Relaxed surfaces of ScNi2Ge3 (I4/mmm)

Miller indices refer to the conventional cell with roughly a = 4.0 Å, c = 24.1 Å. A slab's termination, or an adsorbate's site, needn't be the most stable one. Unless it was free, the lattice is the bulk crystal's, which may come from another functional.

A (001) slab with Ge3Sc beyond the crystal's formula (Ge24Ni14Sc8), relaxed in r2SCAN:
46
Lattice="5.5732 0 0 0 5.5732 0 0 0 36.3184" pbc="T T F"
Ge 1.483 1.304 7.576
Ge 4.09 4.269 7.576
Ge 3.923 1.136 8.168
Ge 1.65 4.437 8.168
Ni 0 2.787 8.557
Sc 0 0 10.117
Sc 2.787 2.787 10.117
Ge 2.787 0 10.791
Ge 0 2.787 10.907
Ni 1.406 1.381 12.165
Ni 4.174 1.387 12.198
Ni 1.399 4.186 12.198
Ni 4.167 4.193 12.165
Ge 0 0 13.483
Ge 2.787 2.787 13.483
Sc 2.787 0 14.464
Sc 0 2.787 14.46
Ni 0 0 15.752
Ni 2.787 2.787 15.752
Ge 1.393 1.393 16.915
Ge 4.183 1.396 16.918
Ge 1.39 4.177 16.918
Ge 4.18 4.18 16.915
Ge 1.39 1.397 19.401
Ge 4.18 1.393 19.403
Ge 1.394 4.18 19.403
Ge 4.184 4.176 19.401
Ni 0 0 20.566
Ni 2.787 2.787 20.566
Sc 2.787 0 21.855
Sc 0 2.787 21.858
Ge 0 0 22.835
Ge 2.787 2.787 22.835
Ni 1.399 1.387 24.12
Ni 4.174 4.186 24.12
Ni 4.168 1.381 24.153
Ni 1.406 4.192 24.153
Ge 0 2.787 25.413
Ge 2.787 0 25.527
Sc 0 0 26.201
Sc 2.787 2.787 26.201
Ni 0 2.787 27.763
Ge 1.65 1.137 28.149
Ge 3.923 4.436 28.149
Ge 4.089 1.303 28.742
Ge 1.484 4.271 28.742

A (001) slab with Ge4Ni2 beyond the crystal's formula (Ge10Ni6Sc2), relaxed in r2SCAN:
18
Lattice="3.9408 0 0 0 3.9408 0 0 0 31.4352" pbc="T T F"
Ge 0 0 7.89
Ge 1.97 1.97 8.347
Ni 1.97 0 9.736
Ni 0 1.97 9.736
Ge 0 0 11.031
Sc 1.97 1.97 12.105
Ni 0 0 13.304
Ge 1.97 0 14.471
Ge 0 1.97 14.471
Ge 1.97 0 16.964
Ge 0 1.97 16.964
Ni 0 0 18.131
Sc 1.97 1.97 19.33
Ge 0 0 20.404
Ni 1.97 0 21.699
Ni 0 1.97 21.699
Ge 1.97 1.97 23.088
Ge 0 0 23.545

A (001) slab with Ge4 beyond the crystal's formula (Ge10Ni4Sc2), relaxed in r2SCAN:
16
Lattice="3.9408 0 0 0 3.9408 0 0 0 29.3467" pbc="T T F"
Ge 1.97 0 7.382
Ge 0 1.97 7.382
Ge 1.97 0 9.897
Ge 0 1.97 9.897
Ni 1.97 1.97 11.131
Sc 0 0 12.302
Ge 1.97 1.97 13.386
Ni 1.97 0 14.673
Ni 0 1.97 14.673
Ge 0 0 15.961
Sc 1.97 1.97 17.045
Ni 0 0 18.216
Ge 1.97 0 19.45
Ge 0 1.97 19.45
Ge 1.97 0 21.964
Ge 0 1.97 21.964
